Relaxed point defects in MgCdSi2P4 (I-4)

Each is one defect in a periodic cell, named by the atoms that it adds and removes. Nearby atoms may have rearranged, and its site needn't be the most stable one. Unless it was free, the lattice is the bulk crystal's, which may come from another functional.

Co in place of one Si atom (Cd6CoMg6P24Si11, charge -1, atomic moments summing to 1.7 μB), relaxed in r2SCAN:
48
Lattice="-8.5529 2.851 -5.1773 -2.851 8.5529 5.1773 2.851 8.5529 -5.1773" pbc="T T T"
Mg -5.706 11.395 -10.33
Cd -5.63 8.458 -7.789
Si -2.848 11.378 -7.771
Cd -5.723 14.269 -7.718
P -4.24 10.189 -6.461
P -7.131 6.852 -6.429
P -7.162 12.549 -6.449
Mg -2.822 8.491 -5.205
Si -5.681 11.393 -5.208
Si 0.001 11.394 -5.167
Si -5.71 5.64 -5.143
P -4.602 12.907 -3.981
P -6.792 15.582 -3.965
P -4.542 7.138 -3.91
P -6.876 9.974 -3.916
P -1.191 9.952 -3.905
P -6.914 4.246 -3.846
P 1.209 7.121 -3.849
Cd -2.856 5.695 -2.607
Si -0.004 8.545 -2.597
Si -5.692 8.57 -2.616
Cd -2.906 11.47 -2.646
Co -5.697 14.243 -2.582
Si -0.015 14.255 -2.596
Cd -8.534 11.435 -2.538
Cd -2.87 17.09 -2.531
P -1.396 1.682 -1.26
P -4.284 4.004 -1.273
P -7.094 7.418 -1.29
P -1.423 7.39 -1.276
P -10.01 9.732 -1.285
P -4.293 9.749 -1.285
P -7.133 13.131 -1.273
P -1.429 13.092 -1.277
P -4.274 15.383 -1.28
Mg -5.717 5.701 -0.018
Mg 0.005 5.708 -0.009
Si -8.564 8.55 -0.017
Si -2.862 8.571 0
Mg -5.732 11.445 -0.031
Mg 0.005 11.404 -0.01
Si -2.848 14.294 0.021
P -1.679 4.3 1.274
P -4.038 7.118 1.266
P -7.367 9.986 1.266
P -1.675 10 1.279
P -4.012 12.803 1.265
Si -2.847 11.406 2.592

Co in place of one Si atom (Cd6CoMg6P24Si11, charge +1), relaxed in r2SCAN:
48
Lattice="-8.5529 2.851 -5.1773 -2.851 8.5529 5.1773 2.851 8.5529 -5.1773" pbc="T T T"
Cd -5.722 8.557 -7.801
P -7.139 6.897 -6.46
P -4.267 10.241 -6.482
P -7.17 12.577 -6.467
Si -5.692 5.744 -5.179
Mg -2.87 8.529 -5.246
Si -5.739 11.399 -5.2
Si -0.014 11.402 -5.18
Mg -8.541 14.237 -5.132
Mg -2.863 14.262 -5.125
P -6.848 4.256 -3.942
P 1.136 7.145 -3.946
P -4.514 7.158 -3.903
P -1.191 9.926 -3.947
P -6.862 9.951 -3.889
P -4.623 12.864 -3.865
P -6.777 15.632 -3.863
Si -5.698 2.87 -2.595
Cd -8.546 5.69 -2.599
Cd -2.862 5.702 -2.572
Si -0.028 8.541 -2.594
Si -5.675 8.554 -2.577
Cd -8.529 11.394 -2.569
Cd -2.841 11.395 -2.619
Co -5.707 14.243 -2.62
Si 0.01 14.241 -2.58
Cd -2.863 17.117 -2.584
P -4.35 15.31 -1.358
P -1.414 1.68 -1.261
P -7.089 7.36 -1.286
P -1.413 7.374 -1.26
P -9.991 9.711 -1.251
P -4.276 9.736 -1.263
P -1.404 13.057 -1.274
P -7.052 13.189 -1.331
P -4.31 4.038 -1.25
Mg -0.011 5.702 0.02
Si -8.513 8.549 -0.015
Si -2.842 8.553 0.018
Mg -5.692 11.419 -0.034
Si -2.866 14.207 0.002
P -1.69 4.277 1.281
P -4.016 7.108 1.303
P -7.373 10.013 1.271
P -1.674 9.993 1.315
P -4.039 12.795 1.288
Si -2.857 11.399 2.604
Mg -2.852 8.551 5.172

Co in place of one Si atom (Cd6CoMg6P24Si11, charge +3), relaxed in r2SCAN:
48
Lattice="-8.5529 2.851 -5.1773 -2.851 8.5529 5.1773 2.851 8.5529 -5.1773" pbc="T T T"
Mg -5.701 11.401 -10.352
Cd -5.747 8.583 -7.801
P -7.132 6.908 -6.48
P -4.267 10.245 -6.502
P -7.172 12.603 -6.461
Mg -2.857 8.553 -5.281
Si -5.703 5.755 -5.187
Si -5.745 11.38 -5.221
Si -0.023 11.419 -5.168
Mg -8.56 14.236 -5.107
Mg -2.858 14.241 -5.102
P -6.833 4.252 -3.961
P -4.491 7.167 -3.943
P 1.127 7.168 -3.942
P -6.855 9.947 -3.89
P -1.199 9.93 -3.947
P -4.657 12.82 -3.814
P -6.758 15.655 -3.838
Si -5.7 2.88 -2.598
Cd -8.543 5.667 -2.632
Cd -2.879 5.704 -2.571
Si -5.656 8.533 -2.585
Si -0.038 8.551 -2.58
Cd -8.553 11.358 -2.591
Cd -2.805 11.379 -2.588
Co -5.71 14.241 -2.633
Si 0.023 14.236 -2.549
P -7.077 13.201 -1.372
P -4.334 15.286 -1.398
P -4.319 4.044 -1.251
P -7.088 7.342 -1.303
P -1.422 7.368 -1.258
P -4.279 9.727 -1.265
P -1.41 13.065 -1.267
P -1.403 1.705 -1.232
P -9.984 9.712 -1.232
Mg -0.016 5.693 0.016
Si -2.84 8.546 0.033
Si -8.491 8.55 -0.027
Mg -5.705 11.406 -0.046
Si -2.86 14.216 0.017
P -1.695 4.286 1.293
P -4.01 7.091 1.316
P -7.368 9.993 1.295
P -1.688 9.994 1.328
P -4.047 12.803 1.271
Cd -5.666 8.6 2.592
Si -2.864 11.407 2.614

Co in place of one Si atom (Cd6CoMg6P24Si11, charge -3, atomic moments summing to 1.8 μB), loosely relaxed in r2SCAN:
48
Lattice="-8.5529 2.851 -5.1773 -2.851 8.5529 5.1773 2.851 8.5529 -5.1773" pbc="T T T"
Mg -5.712 11.396 -10.324
Cd -5.572 8.445 -7.868
Si -2.849 11.367 -7.769
Cd -5.743 14.275 -7.659
P -7.127 6.873 -6.452
P -4.218 10.157 -6.468
P -7.137 12.514 -6.397
Si -5.736 5.598 -5.177
Mg -2.794 8.469 -5.213
Si -5.606 11.364 -5.154
Si 0.004 11.403 -5.173
Mg -8.488 14.302 -5.173
Si -5.793 17.123 -5.152
Mg -2.956 14.217 -5.134
P -6.77 15.585 -3.953
P -4.566 7.118 -3.933
P -6.88 9.941 -3.915
P -1.155 9.947 -3.896
P -4.621 12.861 -3.903
P -6.942 4.254 -3.812
P 1.23 7.112 -3.821
Cd -2.912 11.451 -2.709
Cd -2.864 5.688 -2.632
Si -5.71 8.537 -2.609
Si 0.029 8.543 -2.586
Cd -8.553 11.435 -2.569
Si -0.039 14.263 -2.587
Co -5.679 14.265 -2.486
Cd -2.857 17.115 -2.545
P -1.38 1.701 -1.266
P -4.3 4.02 -1.262
P -1.426 7.389 -1.288
P -4.299 9.738 -1.298
P -10.031 9.76 -1.319
P -7.18 13.101 -1.303
P -1.429 13.069 -1.283
P -4.21 15.435 -1.28
P -7.126 7.44 -1.249
Mg -5.749 11.478 -0.075
Mg 0.003 5.7 -0.021
Si -2.874 8.572 -0.014
Si -2.822 14.334 -0.01
P -4.048 7.106 1.24
P -1.683 10.024 1.239
P -3.994 12.822 1.238
P -1.684 4.309 1.284
P -7.359 10.012 1.252
Si -2.842 11.427 2.577

Co in place of one Si atom (Cd6CoMg6P24Si11, charge -2, atomic moments summing to 2.4 μB), loosely relaxed in r2SCAN:
48
Lattice="-8.5529 2.851 -5.1773 -2.851 8.5529 5.1773 2.851 8.5529 -5.1773" pbc="T T T"
Mg -5.706 11.395 -10.339
Cd -5.646 8.476 -7.825
Si -2.85 11.366 -7.775
Cd -5.732 14.273 -7.69
P -4.232 10.161 -6.477
P -7.138 6.859 -6.43
P -7.136 12.53 -6.411
Si -5.724 5.626 -5.154
Mg -2.812 8.485 -5.198
Si -5.623 11.367 -5.181
Si 0.001 11.398 -5.176
Mg -2.913 14.225 -5.167
Mg -8.516 14.289 -5.186
Si -5.78 17.131 -5.184
P -6.841 15.653 -3.959
P -4.556 7.13 -3.91
P -1.162 9.945 -3.902
P -6.868 9.956 -3.915
P -4.558 12.82 -3.926
P -6.929 4.248 -3.831
P 1.207 7.129 -3.85
Cd -2.877 11.43 -2.661
Cd -2.855 5.693 -2.618
Si 0.018 8.549 -2.585
Si -5.705 8.55 -2.599
Cd -8.511 11.468 -2.567
Co -5.702 14.252 -2.597
Si -0.024 14.265 -2.6
Cd -2.889 17.078 -2.531
P -1.398 1.682 -1.273
P -4.293 4.009 -1.277
P -7.124 7.435 -1.255
P -1.42 7.39 -1.278
P -4.296 9.738 -1.28
P -10.006 9.774 -1.339
P -1.421 13.085 -1.287
P -4.272 15.387 -1.259
P -7.13 13.124 -1.25
Mg 0.005 5.705 -0.007
Si -2.865 8.569 0
Mg -5.732 11.454 -0.03
Si -2.833 14.308 -0.002
P -4.047 7.109 1.249
P -1.682 4.302 1.276
P -7.369 9.991 1.253
P -1.674 10.02 1.254
P -3.995 12.815 1.257
Si -2.844 11.412 2.586

Co in place of one Si atom (Cd6CoMg6P24Si11, atomic moments summing to 0.8 μB), loosely relaxed in r2SCAN:
48
Lattice="-8.5529 2.851 -5.1773 -2.851 8.5529 5.1773 2.851 8.5529 -5.1773" pbc="T T T"
Mg -5.703 11.409 -10.347
Cd -5.667 8.538 -7.791
Cd -5.703 14.252 -7.745
P -7.139 6.892 -6.473
P -4.25 10.243 -6.454
P -7.169 12.57 -6.451
Mg -2.838 8.509 -5.257
Si -5.711 5.693 -5.207
Si -5.732 11.397 -5.175
Si -0.009 11.41 -5.177
Mg -8.523 14.246 -5.116
Mg -2.89 14.253 -5.102
P -6.874 4.261 -3.906
P -4.525 7.136 -3.941
P 1.175 7.141 -3.903
P -6.881 9.931 -3.905
P -1.184 9.934 -3.937
P -4.647 12.88 -3.859
P -6.759 15.597 -3.853
Si -5.697 2.873 -2.584
Cd -2.866 5.699 -2.599
Si -5.687 8.534 -2.605
Si -0.016 8.542 -2.59
Cd -8.582 11.354 -2.564
Cd -2.866 11.412 -2.632
Si 0.002 14.24 -2.569
Co -5.693 14.244 -2.533
P -7.145 13.117 -1.386
P -4.256 15.382 -1.382
P -1.393 1.705 -1.26
P -7.087 7.37 -1.272
P -1.42 7.371 -1.273
P -4.292 9.724 -1.287
P -1.403 13.05 -1.268
P -4.307 4.051 -1.243
P -10.006 9.693 -1.225
Mg -5.707 11.447 -0.081
Mg -0.014 5.69 -0.003
Si -8.516 8.54 0.022
Si -2.859 8.55 -0.004
Si -2.838 14.261 -0.015
P -4.028 12.816 1.245
P -1.689 4.284 1.289
P -4.017 7.109 1.3
P -7.363 10.037 1.267
P -1.693 9.986 1.291
Cd -5.683 8.606 2.606
Si -2.857 11.418 2.577

Co in place of one Si atom (Cd6CoMg6P24Si11, charge +2, atomic moments summing to 0.7 μB), relaxed in r2SCAN:
48
Lattice="-8.5529 2.851 -5.1773 -2.851 8.5529 5.1773 2.851 8.5529 -5.1773" pbc="T T T"
Cd -5.736 8.579 -7.798
P -7.135 6.908 -6.475
P -4.262 10.248 -6.493
P -7.165 12.598 -6.455
Mg -2.857 8.55 -5.262
Si -5.7 5.76 -5.182
Mg -8.563 8.554 -5.156
Si -5.742 11.388 -5.208
Si -0.011 11.416 -5.17
Mg -8.549 14.24 -5.114
Mg -2.849 14.255 -5.105
P -6.84 4.261 -3.954
P -4.49 7.161 -3.925
P 1.132 7.165 -3.944
P -6.848 9.947 -3.88
P -1.183 9.93 -3.947
P -4.641 12.842 -3.833
P -6.759 15.649 -3.848
Si -5.696 2.887 -2.596
Cd -8.541 5.684 -2.612
Cd -2.864 5.705 -2.564
Si -5.657 8.536 -2.579
Si -0.026 8.553 -2.58
Cd -8.543 11.366 -2.584
Cd -2.806 11.382 -2.596
Co -5.703 14.247 -2.622
Si 0.023 14.246 -2.57
P -7.064 13.203 -1.354
P -4.333 15.301 -1.376
P -7.08 7.348 -1.286
P -1.409 7.374 -1.256
P -4.274 9.733 -1.266
P -1.399 13.065 -1.274
P -1.407 1.695 -1.243
P -4.309 4.044 -1.244
P -9.985 9.708 -1.234
Si -8.489 8.555 -0.019
Si -2.836 8.552 0.023
Mg -11.4 11.407 -0.004
Mg -5.693 11.411 -0.041
Si -2.852 14.213 0.011
P -1.684 4.285 1.29
P -4.009 7.108 1.312
P -7.366 10.012 1.288
P -1.679 9.997 1.325
P -4.042 12.805 1.276
Cd -5.682 8.595 2.587
Si -2.863 11.406 2.609
